Relaxed structures from a DFT study of Al on Ga's site at the threading edge (a-type) dislocation in GaN (P63mc)

They can include metastable forms and reference structures, such as a clean host or a free molecule. Learned potentials proposed many of the starting structures, and made any amorphous part.

The defect in the dipole's cell (AlGa339N340), relaxed in r2SCAN:
680
Lattice="27.1075 0 -0.0001 1.6682 27.6389 -0.0003 0 0 10.3674" pbc="T T T"
Ga 19.481 0.195 0.001
Ga 22.839 0.232 0.001
Ga 16.12 0.285 0.001
Ga 26.236 0.379 0
Ga 12.719 0.48 0.001
Ga 2.538 0.552 0
Ga 5.941 0.693 0
Ga 9.315 0.666 0
Ga 7.634 3.457 -0.001
Ga 1.461 17.226 -0.001
Ga 13.754 17.235 0
Ga 4.517 17.374 -0.001
Ga 7.613 17.426 -0.001
Ga 10.705 17.378 0
Ga 18.465 19.742 0.007
Ga 23.85 19.719 0.005
Ga 26.865 19.937 0.001
Ga 15.448 19.96 0.002
Ga 2.87 20.084 0
Ga 12.345 20.101 0.001
Ga 6.028 20.167 -0.001
Ga 9.196 20.173 0
Ga 21.129 22.33 0.049
Ga 24.712 22.524 0.003
Ga 17.572 22.56 0.004
Ga 28.108 22.718 -0.001
Ga 14.196 22.761 -0.001
Ga 10.894 22.877 -0.001
Ga 19.437 25.134 0.007
Ga 22.845 25.109 0.007
Ga 16.012 25.341 0.003
Ga 26.276 25.279 0.003
Ga 2.573 25.456 0
Ga 12.624 25.53 0
Ga 5.944 25.586 -0.001
Ga 9.281 25.616 0
Al 21.165 19.173 0.058
N 21.165 19.438 1.802
N 18.025 8.427 1.946
N 21.159 8.382 1.945
N 24.297 8.432 1.945
N 14.93 8.564 1.945
N 27.403 8.575 1.944
N 3.317 8.8 1.935
N 11.912 8.779 1.938
N 6.133 9.198 1.886
N 9.095 9.177 1.889
N 19.625 11.174 1.936
N 22.694 11.173 1.936
N 16.585 11.307 1.939
N 25.739 11.305 1.937
N 1.625 11.538 1.937
N 13.597 11.531 1.938
N 4.56 11.832 1.921
N 10.666 11.819 1.923
N 7.617 11.944 1.917
N 21.158 13.917 1.922
N 18.143 14.031 1.929
N 24.178 14.02 1.928
N 15.175 14.287 1.938
N 27.148 14.282 1.936
N 3.02 14.526 1.934
N 12.201 14.523 1.935
N 6.071 14.661 1.932
N 9.157 14.66 1.933
N 19.672 16.71 1.91
N 22.646 16.694 1.908
N 16.752 17.038 1.936
N 25.567 17.02 1.934
N 1.455 17.244 1.939
N 13.76 17.254 1.941
N 4.513 17.385 1.94
N 7.613 17.434 1.94
N 10.71 17.39 1.941
N 18.419 19.781 1.937
N 23.898 19.758 1.934
N 26.888 19.948 1.939
N 15.425 19.974 1.942
N 2.879 20.086 1.944
N 12.336 20.106 1.946
N 6.03 20.165 1.946
N 9.193 20.172 1.947
N 19.482 0.171 1.968
N 22.836 0.204 1.967
N 16.124 0.257 1.969
N 26.234 0.344 1.964
N 12.723 0.449 1.968
N 2.536 0.518 1.965
N 9.316 0.644 1.971
N 5.941 0.669 1.97
N 17.84 2.919 1.962
N 21.154 2.89 1.961
N 24.484 2.948 1.961
N 14.499 3.034 1.964
N 0.75 3.085 1.962
N 11.096 3.234 1.969
N 4.168 3.272 1.967
N 7.635 3.445 1.982
N 19.528 5.626 1.955
N 22.787 5.633 1.955
N 16.264 5.698 1.958
N 26.068 5.717 1.956
N 12.962 5.85 1.963
N 2.286 5.878 1.961
N 9.559 6.122 1.974
N 5.703 6.151 1.972
N 21.133 22.311 2.008
N 17.565 22.54 1.968
N 24.722 22.504 1.966
N 14.189 22.744 1.96
N 28.115 22.696 1.957
N 4.327 22.831 1.956
N 7.613 22.89 1.956
N 10.89 22.862 1.957
N 19.441 25.109 1.978
N 22.843 25.084 1.977
N 26.276 25.247 1.966
N 16.014 25.313 1.968
N 2.572 25.424 1.962
N 12.625 25.506 1.965
N 5.942 25.562 1.963
N 9.281 25.595 1.964
Ga 19.729 18.529 2.542
Ga 22.589 18.507 2.54
Ga 19.49 2.022 2.592
Ga 16.148 2.108 2.592
Ga 22.827 2.052 2.591
Ga 26.198 2.182 2.592
Ga 12.761 2.296 2.594
Ga 2.495 2.358 2.594
Ga 5.926 2.53 2.597
Ga 9.335 2.505 2.598
Ga 21.158 4.733 2.59
Ga 17.879 4.762 2.59
Ga 24.446 4.789 2.59
Ga 0.661 4.92 2.59
Ga 14.578 4.876 2.591
Ga 4.056 5.111 2.595
Ga 11.204 5.076 2.596
Ga 7.644 5.313 2.634
Ga 16.43 7.537 2.592
Ga 19.577 7.466 2.591
Ga 22.743 7.472 2.59
Ga 25.899 7.554 2.591
Ga 1.901 7.7 2.592
Ga 13.331 7.677 2.593
Ga 4.911 7.913 2.591
Ga 10.319 7.89 2.593
Ga 21.159 10.214 2.589
Ga 18.068 10.262 2.591
Ga 24.254 10.265 2.59
Ga 15.02 10.405 2.591
Ga 27.309 10.413 2.59
Ga 3.196 10.64 2.586
Ga 12.03 10.624 2.587
Ga 6.113 10.986 2.585
Ga 9.113 10.972 2.586
Ga 19.622 12.996 2.585
Ga 22.694 12.994 2.585
Ga 16.589 13.139 2.587
Ga 25.735 13.136 2.587
Ga 1.607 13.38 2.586
Ga 13.614 13.376 2.587
Ga 4.579 13.643 2.588
Ga 10.645 13.633 2.589
Ga 7.614 13.743 2.588
Ga 21.156 15.721 2.575
Ga 24.191 15.837 2.58
Ga 18.127 15.851 2.581
Ga 15.187 16.133 2.587
Ga 27.135 16.124 2.586
Ga 3.021 16.352 2.589
Ga 12.198 16.352 2.59
Ga 6.074 16.48 2.59
Ga 9.151 16.479 2.59
Ga 16.855 18.882 2.591
Ga 25.459 18.859 2.589
Ga 1.37 19.078 2.589
Ga 13.841 19.091 2.59
Ga 4.474 19.214 2.589
Ga 10.747 19.22 2.59
Ga 7.613 19.262 2.589
Ga 19.21 21.498 2.58
Ga 23.074 21.465 2.579
Ga 26.492 21.747 2.58
Ga 15.804 21.779 2.582
Ga 2.707 21.909 2.585
Ga 12.504 21.932 2.586
Ga 5.985 21.995 2.587
Ga 9.242 22.004 2.588
Ga 21.138 24.182 2.594
Ga 24.603 24.334 2.59
Ga 17.677 24.374 2.59
Ga 28.021 24.523 2.589
Ga 14.275 24.579 2.59
Ga 4.286 24.664 2.589
Ga 7.617 24.728 2.59
Ga 10.932 24.7 2.59
Ga 22.83 26.946 2.592
Ga 19.458 26.972 2.592
Ga 26.233 27.086 2.592
Ga 16.054 27.158 2.592
Ga 2.535 27.259 2.592
Ga 5.932 27.406 2.592
Ga 9.291 27.444 2.592
Ga 12.652 27.353 2.592
Ga 7.608 8.459 2.716
N 21.159 4.748 4.548
N 17.882 4.776 4.549
N 24.444 4.807 4.547
N 0.655 4.942 4.549
N 16.438 7.533 4.537
N 19.579 7.466 4.538
N 22.741 7.474 4.537
N 25.891 7.553 4.535
N 1.881 7.69 4.53
N 13.35 7.665 4.533
N 4.874 7.886 4.52
N 10.352 7.863 4.523
N 7.606 8.162 4.509
N 18.063 10.25 4.532
N 21.159 10.206 4.531
N 24.259 10.255 4.531
N 15.013 10.385 4.532
N 27.316 10.395 4.53
N 3.204 10.62 4.526
N 12.02 10.602 4.528
N 6.127 10.944 4.503
N 9.098 10.927 4.505
N 19.615 12.98 4.522
N 22.701 12.979 4.521
N 16.572 13.117 4.526
N 25.751 13.115 4.525
N 1.623 13.358 4.529
N 13.597 13.352 4.53
N 4.594 13.62 4.521
N 10.629 13.609 4.523
N 7.614 13.722 4.518
N 21.155 15.696 4.504
N 18.106 15.822 4.513
N 24.212 15.809 4.511
N 15.175 16.109 4.53
N 27.146 16.102 4.529
N 3.032 16.334 4.53
N 12.187 16.333 4.531
N 6.078 16.466 4.529
N 9.146 16.465 4.53
N 22.632 18.448 4.46
N 19.683 18.469 4.463
N 25.453 18.838 4.528
N 16.86 18.859 4.531
N 1.367 19.065 4.536
N 13.844 19.076 4.538
N 4.474 19.208 4.538
N 10.747 19.212 4.539
N 7.613 19.258 4.538
N 2.703 21.921 4.549
N 5.984 22.006 4.547
N 9.244 22.013 4.548
N 19.491 2.044 4.556
N 16.147 2.132 4.557
N 22.829 2.076 4.554
N 26.199 2.214 4.553
N 12.758 2.326 4.56
N 2.495 2.391 4.558
N 9.332 2.529 4.569
N 5.928 2.554 4.568
N 14.584 4.894 4.551
N 4.05 5.137 4.558
N 11.207 5.1 4.56
N 7.639 5.324 4.593
N 19.213 21.519 4.566
N 23.069 21.49 4.565
N 15.811 21.789 4.555
N 26.484 21.761 4.553
N 12.508 21.941 4.55
N 21.137 24.195 4.576
N 17.676 24.404 4.562
N 24.603 24.366 4.56
N 14.274 24.604 4.556
N 28.021 24.554 4.554
N 4.288 24.69 4.553
N 7.618 24.748 4.553
N 10.932 24.72 4.554
N 19.456 26.995 4.563
N 22.83 26.969 4.563
N 26.235 27.12 4.557
N 16.049 27.189 4.56
N 2.537 27.294 4.556
N 5.935 27.434 4.558
N 12.648 27.381 4.56
N 9.29 27.468 4.559
Ga 19.481 0.195 5.185
Ga 22.839 0.233 5.184
Ga 16.12 0.285 5.185
Ga 26.236 0.379 5.184
Ga 12.718 0.481 5.184
Ga 2.538 0.553 5.184
Ga 5.941 0.693 5.184
Ga 9.314 0.666 5.184
Ga 17.84 2.939 5.182
Ga 21.155 2.911 5.182
Ga 24.485 2.974 5.181
Ga 0.75 3.116 5.181
Ga 14.498 3.06 5.181
Ga 4.169 3.307 5.181
Ga 11.095 3.266 5.181
Ga 7.634 3.457 5.183
Ga 19.53 5.635 5.179
Ga 22.787 5.644 5.179
Ga 16.269 5.707 5.178
Ga 26.064 5.73 5.176
Ga 2.28 5.89 5.171
Ga 12.969 5.859 5.173
Ga 9.556 6.146 5.17
Ga 5.705 6.181 5.169
Ga 18.026 8.42 5.181
Ga 21.159 8.378 5.18
Ga 24.296 8.426 5.18
Ga 14.933 8.549 5.182
Ga 27.399 8.561 5.18
Ga 3.308 8.778 5.178
Ga 11.92 8.756 5.18
Ga 6.163 9.141 5.157
Ga 9.062 9.119 5.159
Ga 19.621 11.161 5.18
Ga 22.697 11.161 5.18
Ga 16.575 11.288 5.181
Ga 25.749 11.288 5.18
Ga 1.635 11.515 5.178
Ga 13.586 11.507 5.179
Ga 4.579 11.804 5.174
Ga 10.646 11.79 5.175
Ga 7.616 11.919 5.173
Ga 21.158 13.898 5.177
Ga 18.128 14.008 5.179
Ga 24.192 13.998 5.179
Ga 15.159 14.263 5.178
Ga 27.164 14.259 5.177
Ga 3.036 14.504 5.18
Ga 12.184 14.5 5.18
Ga 6.077 14.646 5.179
Ga 9.15 14.644 5.18
Ga 19.66 16.674 5.168
Ga 22.658 16.659 5.167
Ga 16.743 17.015 5.179
Ga 25.575 16.999 5.178
Ga 1.462 17.226 5.182
Ga 13.752 17.235 5.183
Ga 4.517 17.374 5.183
Ga 7.613 17.426 5.182
Ga 10.704 17.378 5.184
Ga 18.457 19.747 5.179
Ga 23.857 19.725 5.177
Ga 26.869 19.938 5.185
Ga 15.443 19.961 5.186
Ga 2.872 20.085 5.184
Ga 12.343 20.102 5.185
Ga 6.029 20.167 5.183
Ga 9.195 20.173 5.183
Ga 21.128 22.328 5.225
Ga 24.715 22.528 5.189
Ga 17.569 22.563 5.189
Ga 28.109 22.719 5.182
Ga 4.325 22.85 5.182
Ga 14.194 22.762 5.183
Ga 7.614 22.906 5.182
Ga 10.893 22.877 5.183
Ga 19.437 25.134 5.191
Ga 22.846 25.109 5.19
Ga 16.011 25.343 5.187
Ga 26.277 25.28 5.187
Ga 2.573 25.456 5.184
Ga 12.624 25.53 5.184
Ga 5.944 25.587 5.183
Ga 9.281 25.616 5.183
Ga 21.164 19.181 5.307
N 26.234 0.344 7.148
N 2.536 0.518 7.149
N 17.84 2.919 7.146
N 21.154 2.89 7.145
N 24.484 2.948 7.144
N 14.499 3.034 7.148
N 0.75 3.084 7.145
N 19.528 5.626 7.139
N 22.787 5.633 7.139
N 16.264 5.698 7.142
N 26.068 5.717 7.14
N 12.962 5.85 7.146
N 2.286 5.878 7.144
N 18.025 8.427 7.13
N 21.159 8.382 7.129
N 24.297 8.432 7.129
N 14.93 8.564 7.129
N 27.403 8.575 7.127
N 3.317 8.8 7.119
N 11.912 8.779 7.122
N 6.133 9.198 7.07
N 9.095 9.177 7.073
N 19.626 11.175 7.12
N 22.693 11.173 7.119
N 16.586 11.307 7.122
N 25.739 11.305 7.121
N 1.625 11.538 7.12
N 13.597 11.531 7.122
N 4.56 11.832 7.105
N 10.666 11.819 7.107
N 7.617 11.944 7.101
N 21.158 13.917 7.106
N 18.144 14.032 7.113
N 24.177 14.02 7.111
N 15.176 14.288 7.122
N 27.148 14.281 7.12
N 3.019 14.525 7.117
N 12.201 14.523 7.119
N 6.071 14.661 7.116
N 9.157 14.66 7.116
N 19.674 16.714 7.089
N 22.645 16.696 7.087
N 16.752 17.038 7.121
N 25.567 17.019 7.118
N 1.454 17.244 7.123
N 13.76 17.254 7.124
N 4.513 17.385 7.124
N 7.613 17.434 7.124
N 10.71 17.39 7.125
N 21.166 19.475 7.1
N 18.421 19.776 7.111
N 23.896 19.752 7.108
N 26.889 19.948 7.124
N 15.424 19.974 7.126
N 2.88 20.086 7.128
N 12.335 20.106 7.13
N 6.03 20.165 7.13
N 9.193 20.172 7.131
N 14.19 22.744 7.144
N 28.115 22.696 7.141
N 4.327 22.831 7.14
N 7.613 22.89 7.14
N 10.891 22.862 7.141
N 2.572 25.424 7.145
N 12.626 25.506 7.149
N 5.942 25.562 7.146
N 9.281 25.595 7.148
N 19.482 0.171 7.152
N 22.836 0.204 7.151
N 16.124 0.257 7.152
N 12.723 0.449 7.152
N 9.316 0.643 7.155
N 5.941 0.669 7.154
N 11.096 3.234 7.153
N 4.168 3.272 7.151
N 7.635 3.445 7.165
N 9.559 6.122 7.158
N 5.703 6.151 7.156
N 21.132 22.315 7.183
N 17.567 22.538 7.154
N 24.719 22.501 7.153
N 19.441 25.11 7.161
N 22.843 25.084 7.161
N 26.275 25.246 7.15
N 16.015 25.312 7.152
Ga 19.707 18.517 7.749
Ga 22.612 18.495 7.747
Ga 19.49 2.022 7.776
Ga 16.148 2.108 7.776
Ga 22.827 2.052 7.775
Ga 26.198 2.182 7.776
Ga 12.761 2.296 7.778
Ga 2.495 2.358 7.778
Ga 5.926 2.53 7.781
Ga 9.335 2.505 7.782
Ga 21.158 4.733 7.774
Ga 17.879 4.762 7.774
Ga 24.446 4.789 7.773
Ga 0.661 4.92 7.774
Ga 14.578 4.877 7.774
Ga 4.056 5.111 7.778
Ga 11.204 5.076 7.779
Ga 7.643 5.313 7.818
Ga 16.43 7.537 7.776
Ga 19.577 7.466 7.775
Ga 22.743 7.472 7.774
Ga 25.899 7.554 7.775
Ga 1.9 7.7 7.775
Ga 13.331 7.678 7.777
Ga 4.911 7.913 7.775
Ga 10.319 7.891 7.777
Ga 21.159 10.214 7.773
Ga 18.068 10.262 7.774
Ga 24.254 10.265 7.774
Ga 15.02 10.405 7.774
Ga 27.309 10.413 7.773
Ga 3.196 10.64 7.77
Ga 12.03 10.624 7.771
Ga 6.113 10.986 7.769
Ga 9.113 10.972 7.77
Ga 19.623 12.996 7.769
Ga 22.694 12.994 7.769
Ga 16.589 13.14 7.771
Ga 25.734 13.136 7.771
Ga 1.607 13.38 7.77
Ga 13.614 13.376 7.771
Ga 4.579 13.643 7.772
Ga 10.645 13.633 7.773
Ga 7.614 13.743 7.772
Ga 21.156 15.721 7.758
Ga 24.191 15.836 7.763
Ga 18.128 15.85 7.764
Ga 15.187 16.133 7.771
Ga 27.135 16.124 7.77
Ga 3.021 16.352 7.773
Ga 12.198 16.352 7.774
Ga 6.074 16.48 7.773
Ga 9.151 16.479 7.774
Ga 16.855 18.884 7.772
Ga 25.46 18.861 7.77
Ga 1.371 19.078 7.773
Ga 13.84 19.09 7.774
Ga 4.474 19.214 7.773
Ga 10.747 19.22 7.774
Ga 7.613 19.262 7.773
Ga 19.219 21.491 7.759
Ga 23.062 21.456 7.757
Ga 26.49 21.748 7.764
Ga 15.805 21.78 7.766
Ga 2.706 21.909 7.769
Ga 12.504 21.932 7.77
Ga 5.985 21.995 7.771
Ga 9.242 22.004 7.772
Ga 21.138 24.182 7.776
Ga 24.602 24.331 7.773
Ga 17.678 24.373 7.774
Ga 28.021 24.523 7.773
Ga 14.275 24.579 7.773
Ga 4.286 24.664 7.773
Ga 7.617 24.728 7.774
Ga 10.932 24.7 7.774
Ga 22.83 26.946 7.776
Ga 19.458 26.973 7.776
Ga 26.233 27.085 7.775
Ga 16.054 27.158 7.776
Ga 2.535 27.259 7.776
Ga 5.932 27.406 7.776
Ga 9.291 27.444 7.776
Ga 12.652 27.353 7.776
Ga 7.608 8.459 7.9
N 19.491 2.043 9.74
N 16.147 2.132 9.741
N 22.829 2.076 9.738
N 26.199 2.213 9.737
N 12.758 2.325 9.744
N 2.495 2.391 9.742
N 21.159 4.748 9.732
N 17.882 4.776 9.733
N 24.444 4.807 9.731
N 0.655 4.942 9.733
N 14.584 4.894 9.735
N 4.05 5.137 9.742
N 11.207 5.1 9.744
N 16.438 7.533 9.721
N 19.579 7.466 9.722
N 22.741 7.474 9.721
N 25.891 7.553 9.719
N 1.88 7.69 9.714
N 13.35 7.665 9.717
N 4.874 7.886 9.704
N 10.353 7.863 9.707
N 7.606 8.162 9.693
N 18.063 10.25 9.715
N 21.159 10.206 9.715
N 24.259 10.255 9.714
N 15.013 10.385 9.715
N 27.316 10.396 9.714
N 3.204 10.62 9.71
N 12.02 10.602 9.712
N 6.127 10.944 9.687
N 9.098 10.927 9.689
N 19.614 12.98 9.706
N 22.701 12.978 9.705
N 16.572 13.117 9.71
N 25.751 13.115 9.708
N 1.623 13.358 9.712
N 13.597 13.352 9.714
N 4.594 13.62 9.705
N 10.629 13.609 9.706
N 7.614 13.722 9.701
N 21.155 15.694 9.686
N 18.11 15.823 9.696
N 24.208 15.81 9.694
N 15.177 16.109 9.714
N 27.145 16.102 9.712
N 3.031 16.335 9.714
N 12.188 16.333 9.715
N 6.078 16.466 9.713
N 9.147 16.465 9.713
N 22.61 18.45 9.661
N 19.707 18.472 9.665
N 25.444 18.84 9.712
N 16.87 18.861 9.715
N 1.364 19.065 9.72
N 13.847 19.075 9.722
N 4.473 19.208 9.722
N 10.749 19.212 9.722
N 7.613 19.258 9.722
N 19.228 21.51 9.75
N 23.051 21.479 9.748
N 15.814 21.788 9.739
N 26.481 21.759 9.737
N 2.701 21.921 9.733
N 12.509 21.94 9.734
N 5.984 22.006 9.731
N 9.244 22.013 9.732
N 17.678 24.401 9.745
N 24.6 24.363 9.744
N 14.274 24.604 9.74
N 28.02 24.553 9.738
N 4.287 24.69 9.737
N 7.618 24.748 9.737
N 10.932 24.72 9.738
N 19.456 26.995 9.747
N 22.83 26.969 9.746
N 26.234 27.119 9.74
N 16.05 27.188 9.743
N 2.537 27.293 9.739
N 5.935 27.434 9.742
N 12.648 27.381 9.744
N 9.29 27.467 9.743
N 9.332 2.529 9.752
N 5.928 2.554 9.752
N 7.639 5.324 9.777
N 21.137 24.194 9.76
Ga 6.163 9.141 10.341
Ga 9.062 9.119 10.343
Ga 17.84 2.939 10.366
Ga 21.155 2.911 10.365
Ga 24.485 2.974 10.364
Ga 0.75 3.115 10.364
Ga 14.498 3.059 10.365
Ga 4.169 3.307 10.364
Ga 11.095 3.266 10.365
Ga 19.53 5.635 10.363
Ga 22.787 5.644 10.362
Ga 16.269 5.707 10.361
Ga 26.064 5.73 10.36
Ga 2.28 5.89 10.355
Ga 12.969 5.859 10.357
Ga 9.556 6.146 10.354
Ga 5.705 6.181 10.353
Ga 18.026 8.42 10.365
Ga 21.159 8.378 10.364
Ga 24.296 8.426 10.364
Ga 14.933 8.549 10.365
Ga 27.399 8.562 10.364
Ga 3.308 8.778 10.362
Ga 11.92 8.756 10.364
Ga 19.621 11.161 10.364
Ga 22.698 11.16 10.364
Ga 16.575 11.288 10.365
Ga 25.749 11.288 10.364
Ga 1.635 11.516 10.361
Ga 13.586 11.507 10.362
Ga 4.579 11.804 10.358
Ga 10.646 11.79 10.359
Ga 7.616 11.92 10.356
Ga 21.158 13.897 10.36
Ga 18.129 14.009 10.363
Ga 24.191 14 10.362
Ga 15.16 14.263 10.362
Ga 27.164 14.259 10.361
Ga 3.036 14.504 10.363
Ga 12.184 14.5 10.364
Ga 6.077 14.646 10.363
Ga 9.15 14.644 10.363
Ga 19.664 16.675 10.358
Ga 22.654 16.66 10.357
Ga 16.745 17.015 10.362
Ga 25.573 16.998 10.361
Ga 4.325 22.849 10.366
Ga 7.614 22.906 10.366
